Relaxed structures: Fd-3m Si(111) on Cmcm InVO4(010)

6 cells of Si(111) on 2 of InVO4(010), with [1-21] along [001]; the film is strained by −0.2% and −0.5% in the plane and +0.2% along its normal. The learned potential PET-MAD placed the film on the substrate, for up to three pairs of terminations. DFT then relaxed up to 6 Å on each side of the interface, with the rest of the substrate held and the rest of the film rigid, and the same atoms of each slab alone.

The strained slab of Fd-3m Si(111) alone (H6Si96), relaxed in r2SCAN+rVV10:
102
Lattice="0 6.6208 0 -11.5021 0 0 0 0 38.4" pbc="T T F"
Si -9.582 3.283 7.174
Si -5.748 3.284 7.171
Si -1.914 3.283 7.172
Si -11.499 6.593 7.171
Si -7.665 6.594 7.173
Si -3.83 6.594 7.174
Si -11.499 2.181 7.789
Si -7.664 2.182 7.79
Si -3.831 2.182 7.79
Si -9.582 5.492 7.79
Si -5.748 5.492 7.79
Si -1.913 5.492 7.79
Si -11.492 2.171 10.166
Si -7.659 2.171 10.166
Si -3.824 2.171 10.166
Si -9.575 5.481 10.166
Si -5.741 5.482 10.166
Si -1.907 5.482 10.166
Si -9.575 1.069 10.944
Si -5.741 1.069 10.944
Si -1.907 1.07 10.944
Si -11.492 4.38 10.944
Si -7.658 4.38 10.944
Si -3.824 4.38 10.944
Si -9.575 1.071 13.307
Si -5.741 1.071 13.307
Si -1.907 1.071 13.307
Si -11.492 4.381 13.307
Si -7.658 4.381 13.307
Si -3.824 4.381 13.307
Si -9.575 3.28 14.097
Si -5.741 3.28 14.097
Si -1.907 3.28 14.097
Si -11.492 6.59 14.097
Si -7.658 6.59 14.097
Si -3.824 6.59 14.097
Si -9.575 3.278 16.449
Si -5.741 3.278 16.449
Si -1.907 3.278 16.449
Si -11.492 6.588 16.449
Si -7.658 6.588 16.449
Si -3.824 6.588 16.449
Si -11.492 2.176 17.239
Si -7.658 2.176 17.239
Si -3.824 2.176 17.239
Si -9.575 5.487 17.239
Si -5.741 5.487 17.239
Si -1.907 5.487 17.239
Si -11.492 2.175 19.592
Si -7.658 2.175 19.592
Si -3.824 2.175 19.592
Si -9.575 5.485 19.592
Si -5.741 5.485 19.592
Si -1.907 5.485 19.592
Si -9.575 1.073 20.382
Si -5.741 1.073 20.382
Si -1.907 1.073 20.382
Si -11.492 4.383 20.382
Si -7.658 4.383 20.382
Si -3.824 4.383 20.382
Si -9.575 1.071 22.735
Si -5.741 1.071 22.735
Si -1.907 1.071 22.735
Si -11.492 4.381 22.735
Si -7.658 4.381 22.735
Si -3.824 4.381 22.735
Si -9.575 3.28 23.525
Si -5.741 3.28 23.525
Si -1.907 3.28 23.525
Si -11.492 6.59 23.525
Si -7.658 6.59 23.525
Si -3.824 6.59 23.525
Si -9.565 3.284 25.871
Si -5.731 3.284 25.871
Si -1.897 3.284 25.871
Si -11.482 6.594 25.871
Si -7.648 6.594 25.871
Si -3.814 6.594 25.871
Si -11.482 2.183 26.656
Si -7.648 2.183 26.656
Si -3.814 2.183 26.656
Si -9.566 5.493 26.656
Si -5.731 5.493 26.656
Si -1.897 5.493 26.656
Si -11.483 2.182 29.004
Si -7.65 2.182 29.004
Si -3.816 2.182 29.004
Si -9.566 5.492 29.004
Si -5.732 5.492 29.004
Si -1.898 5.492 29.004
Si -9.566 1.082 29.766
Si -5.731 1.082 29.766
Si -1.897 1.082 29.766
Si -11.483 4.392 29.766
Si -7.649 4.392 29.766
Si -3.815 4.392 29.766
H -9.563 1.085 31.259
H -5.729 1.085 31.259
H -1.895 1.085 31.259
H -11.48 4.395 31.259
H -7.646 4.395 31.259
H -3.812 4.395 31.259
